Relaxed structures: P-3m1 CaMg2Sb2(10-11) on R-3m Sb2Te2Se(0001)

3 cells of CaMg2Sb2(10-11) on 8 of Sb2Te2Se(0001), with [01-1-1] along [41-50]; the film is strained by +4.2% and −1.7% in the plane and −0.6% along its normal. The learned potential PET-MAD placed the film on the substrate, for up to three pairs of terminations. DFT then relaxed up to 6 Å on each side of the interface, with the rest of the substrate held and the rest of the film rigid, and the same atoms of each slab alone.

The interface (21 Ca, 42 Mg, 90 Sb, 24 Se and 48 Te atoms), relaxed in r2SCAN+rVV10:
225
Lattice="-2.0995 10.9095 0 -10.4977 -3.6365 0 0 0 67.2" pbc="T T F"
Te -8.393 -0.001 7.223
Te -4.194 -0.001 7.223
Te -10.493 3.635 7.223
Te -6.294 3.635 7.223
Te -2.095 3.635 7.223
Te -12.592 7.272 7.223
Te -8.393 7.272 7.223
Te -4.194 7.272 7.223
Sb -8.395 -2.423 8.947
Sb -10.494 1.214 8.947
Sb -6.295 1.214 8.947
Sb -2.096 1.214 8.947
Sb -4.195 4.85 8.947
Sb -8.395 4.85 8.947
Sb -6.295 8.486 8.947
Sb -2.096 8.486 8.947
Se -10.492 -1.21 10.743
Se -6.293 -1.21 10.743
Se -8.392 2.427 10.743
Se -4.193 2.427 10.743
Se -10.492 6.063 10.743
Se -6.293 6.063 10.743
Se -2.094 6.063 10.743
Se -4.193 9.7 10.743
Sb -8.398 0 12.537
Sb -4.199 0 12.537
Sb 0 0 12.537
Sb -10.498 3.636 12.537
Sb -6.299 3.636 12.537
Sb -2.099 3.636 12.537
Sb -8.398 7.273 12.537
Sb -4.199 7.273 12.537
Te -8.398 -2.424 14.271
Te -10.498 1.212 14.271
Te -6.299 1.212 14.271
Te -2.099 1.212 14.271
Te -8.398 4.849 14.271
Te -4.199 4.849 14.271
Te -6.299 8.485 14.271
Te -2.099 8.485 14.271
Te -10.498 -1.212 17.38
Te -6.299 -1.212 17.38
Te -8.398 2.424 17.38
Te -4.199 2.424 17.38
Te -10.498 6.061 17.38
Te -6.299 6.061 17.38
Te -2.099 6.061 17.38
Te -4.199 9.697 17.38
Sb -8.398 0 19.114
Sb -4.199 0 19.114
Sb 0 0 19.114
Sb -10.498 3.636 19.114
Sb -6.299 3.636 19.114
Sb -2.099 3.636 19.114
Sb -8.398 7.273 19.114
Sb -4.199 7.273 19.114
Se -8.398 -2.424 20.896
Se -10.498 1.212 20.896
Se -6.299 1.212 20.896
Se -2.099 1.212 20.896
Se -8.398 4.849 20.896
Se -4.199 4.849 20.896
Se -6.299 8.485 20.896
Se -2.099 8.485 20.896
Sb -10.498 -1.212 22.677
Sb -6.299 -1.212 22.677
Sb -8.398 2.424 22.677
Sb -4.199 2.424 22.677
Sb -10.498 6.061 22.677
Sb -6.299 6.061 22.677
Sb -2.099 6.061 22.677
Sb -4.199 9.697 22.677
Te -8.398 0 24.412
Te -4.199 0 24.412
Te 0 0 24.412
Te -10.498 3.636 24.412
Te -6.299 3.636 24.412
Te -2.099 3.636 24.412
Te -8.398 7.273 24.412
Te -4.199 7.273 24.412
Te -8.398 -2.424 27.521
Te -10.498 1.212 27.521
Te -6.299 1.212 27.521
Te -2.099 1.212 27.521
Te -8.398 4.849 27.521
Te -4.199 4.849 27.521
Te -6.299 8.485 27.521
Te -2.099 8.485 27.521
Sb -10.498 -1.212 29.255
Sb -6.299 -1.212 29.255
Sb -8.398 2.424 29.255
Sb -4.199 2.424 29.255
Sb -10.498 6.061 29.255
Sb -6.299 6.061 29.255
Sb -2.099 6.061 29.255
Sb -4.199 9.697 29.255
Se -8.363 0.048 31.036
Se -10.487 3.583 31.008
Se -6.289 3.654 31.018
Se -8.385 7.273 31.036
Se -4.209 7.268 31.05
Se -10.473 -3.605 31.063
Se -4.223 0.004 31.088
Se -2.153 3.593 31.076
Sb -8.474 -2.449 32.798
Sb -6.266 1.146 32.767
Sb -10.499 1.262 32.819
Sb -8.409 4.903 32.799
Sb -6.298 8.437 32.844
Sb -2.099 8.445 32.814
Sb -2.066 1.295 32.882
Sb -4.216 4.828 32.869
Te -8.46 2.441 34.528
Te -10.505 6.101 34.532
Te -4.15 9.624 34.543
Te -10.469 -1.214 34.62
Te -6.28 -1.189 34.578
Te -4.175 2.438 34.618
Te -6.353 6.036 34.62
Te -2.098 6.065 34.585
Mg -5.556 0.072 37.289
Mg -9.708 2.532 37.289
Mg -3.453 8.613 37.315
Sb -11.143 4.942 37.843
Sb -2.756 0.149 37.865
Sb -6.887 2.542 37.856
Ca -10.03 -2.783 38.201
Ca -3.715 3.252 38.187
Ca -7.898 5.683 38.205
Sb -6.849 -2.162 38.413
Sb -11.021 0.306 38.352
Sb -4.724 6.36 38.358
Mg -8.232 0.275 39.192
Mg -1.944 6.326 39.197
Mg -6.147 8.762 39.197
Mg -2.538 0.489 40.675
Mg -6.706 2.9 40.669
Mg -10.922 5.325 40.658
Sb -10.223 -3.15 41.353
Sb -3.909 2.928 41.366
Sb -8.114 5.333 41.355
Ca -11.193 0.005 41.64
Ca -4.897 6.066 41.644
Ca -9.102 8.482 41.658
Sb -7.996 0.697 42.007
Sb -1.698 6.757 42.011
Sb -5.899 9.18 42.011
Mg -5.197 0.697 42.707
Mg -9.397 3.121 42.707
Mg -3.098 9.182 42.707
Mg -9.993 -2.764 44.163
Mg -3.694 3.297 44.163
Mg -7.893 5.722 44.163
Sb -0.892 3.308 44.881
Sb -5.091 5.733 44.881
Sb -9.29 8.157 44.881
Ca -8.176 0.379 45.199
Ca -1.877 6.44 45.199
Ca -6.077 8.864 45.199
Sb -4.965 1.09 45.519
Sb -9.164 3.514 45.519
Sb -2.866 9.575 45.519
Mg -2.165 1.1 46.24
Mg -6.364 3.525 46.24
Mg -10.563 5.949 46.24
Mg -6.96 -2.36 47.695
Mg -11.159 0.064 47.695
Mg -4.861 6.125 47.695
Sb -8.357 0.076 48.414
Sb -2.059 6.136 48.414
Sb -6.258 8.561 48.414
Ca -5.144 0.782 48.731
Ca -9.343 3.207 48.731
Ca -3.044 9.268 48.731
Sb -1.933 1.493 49.052
Sb -6.132 3.918 49.052
Sb -10.331 6.342 49.052
Mg -9.63 -2.132 49.772
Mg -3.332 3.928 49.772
Mg -7.531 6.353 49.772
Mg -8.127 0.468 51.227
Mg -1.828 6.529 51.227
Mg -6.027 8.953 51.227
Sb -5.325 0.479 51.946
Sb -9.524 2.904 51.946
Sb -3.225 8.964 51.946
Ca -2.111 1.186 52.263
Ca -6.31 3.61 52.263
Ca -10.509 6.035 52.263
Sb -9.398 -1.74 52.584
Sb -3.099 4.321 52.584
Sb -7.298 6.746 52.584
Mg -6.598 -1.729 53.304
Mg -10.797 0.695 53.304
Mg -4.498 6.756 53.304
Mg -5.095 0.872 54.76
Mg -9.294 3.296 54.76
Mg -2.995 9.357 54.76
Sb -2.292 0.883 55.478
Sb -6.491 3.307 55.478
Sb -10.691 5.732 55.478
Ca -9.589 -2.071 55.827
Ca -3.29 3.989 55.827
Ca -7.489 6.414 55.827
Sb -6.368 -1.333 56.108
Sb -10.567 1.092 56.108
Sb -4.268 7.152 56.108
Mg -7.754 1.112 56.855
Mg -1.455 7.173 56.855
Mg -5.654 9.597 56.855
Mg -2.044 1.307 58.274
Mg -6.243 3.731 58.274
Mg -10.442 6.156 58.274
Sb -9.757 -2.353 59.09
Sb -3.459 3.708 59.09
Sb -7.657 6.132 59.09
Ca -6.575 -1.703 59.219
Ca -10.774 0.721 59.219
Ca -4.476 6.782 59.219
Sb -3.362 -0.982 59.696
Sb -7.561 1.443 59.696
Sb -11.76 3.867 59.696
Mg -4.762 1.444 59.993
Mg -8.961 3.868 59.993
Mg -2.663 9.929 59.993

The strained slab of P-3m1 CaMg2Sb2(10-11) alone (21 Ca, 42 Mg and 42 Sb atoms), relaxed in r2SCAN+rVV10:
105
Lattice="-2.0995 10.9095 0 -10.4977 -3.6365 0 0 0 35.84" pbc="T T F"
Mg -5.516 0.152 6.663
Mg -9.714 2.576 6.664
Mg -3.416 8.637 6.663
Sb -2.714 0.155 6.946
Sb -6.913 2.579 6.946
Sb -11.112 5.004 6.946
Ca -9.998 -2.767 7.44
Ca -3.7 3.294 7.44
Ca -7.898 5.718 7.44
Sb -6.822 -2.113 7.556
Sb -11.021 0.311 7.556
Sb -4.722 6.372 7.556
Mg -8.236 0.285 8.383
Mg -1.938 6.346 8.383
Mg -6.137 8.771 8.383
Mg -2.52 0.488 9.794
Mg -6.719 2.912 9.794
Mg -10.918 5.336 9.794
Sb -10.213 -3.14 10.537
Sb -3.914 2.921 10.537
Sb -8.114 5.345 10.537
Ca -6.988 -2.405 10.824
Ca -11.187 0.019 10.824
Ca -4.889 6.08 10.824
Sb -7.984 0.719 11.181
Sb -1.686 6.78 11.181
Sb -5.885 9.204 11.18
Mg -5.19 0.71 11.88
Mg -9.389 3.134 11.88
Mg -3.091 9.195 11.88
Mg -9.985 -2.751 13.336
Mg -3.687 3.31 13.336
Mg -7.886 5.735 13.336
Sb -0.884 3.322 14.054
Sb -5.083 5.746 14.054
Sb -9.283 8.17 14.054
Ca -8.168 0.392 14.371
Ca -1.87 6.453 14.371
Ca -6.069 8.877 14.371
Sb -4.958 1.103 14.692
Sb -9.157 3.527 14.692
Sb -2.858 9.588 14.692
Mg -2.158 1.113 15.413
Mg -6.357 3.538 15.413
Mg -10.556 5.962 15.413
Mg -6.953 -2.347 16.868
Mg -11.152 0.077 16.868
Mg -4.853 6.138 16.868
Sb -8.35 0.089 17.587
Sb -2.051 6.15 17.587
Sb -6.25 8.574 17.587
Ca -5.136 0.795 17.904
Ca -9.335 3.22 17.904
Ca -3.037 9.281 17.904
Sb -1.925 1.506 18.225
Sb -6.124 3.931 18.225
Sb -10.323 6.355 18.225
Mg -9.623 -2.119 18.945
Mg -3.324 3.941 18.945
Mg -7.523 6.366 18.945
Mg -8.12 0.481 20.4
Mg -1.821 6.542 20.4
Mg -6.02 8.966 20.4
Sb -5.317 0.492 21.119
Sb -9.516 2.917 21.119
Sb -3.218 8.978 21.119
Ca -2.104 1.199 21.436
Ca -6.303 3.623 21.436
Ca -10.502 6.048 21.436
Sb -9.39 -1.726 21.757
Sb -3.092 4.334 21.757
Sb -7.291 6.759 21.757
Mg -6.59 -1.716 22.477
Mg -10.79 0.709 22.477
Mg -4.491 6.769 22.477
Mg -5.087 0.885 23.933
Mg -9.286 3.309 23.933
Mg -2.988 9.37 23.933
Sb -2.285 0.896 24.651
Sb -6.484 3.32 24.651
Sb -10.683 5.745 24.651
Ca -9.581 -2.058 25
Ca -3.283 4.003 25
Ca -7.482 6.427 25
Sb -6.36 -1.32 25.281
Sb -10.559 1.105 25.281
Sb -4.261 7.165 25.281
Mg -7.746 1.125 26.028
Mg -1.448 7.186 26.028
Mg -5.647 9.611 26.028
Mg -2.037 1.32 27.447
Mg -6.236 3.745 27.447
Mg -10.435 6.169 27.447
Sb -9.75 -2.34 28.263
Sb -3.451 3.721 28.263
Sb -7.65 6.145 28.263
Ca -6.568 -1.69 28.392
Ca -10.767 0.735 28.392
Ca -4.468 6.795 28.392
Sb -3.354 -0.969 28.869
Sb -7.553 1.456 28.869
Sb -11.752 3.88 28.869
Mg -4.755 1.457 29.166
Mg -8.954 3.881 29.166
Mg -2.655 9.942 29.166
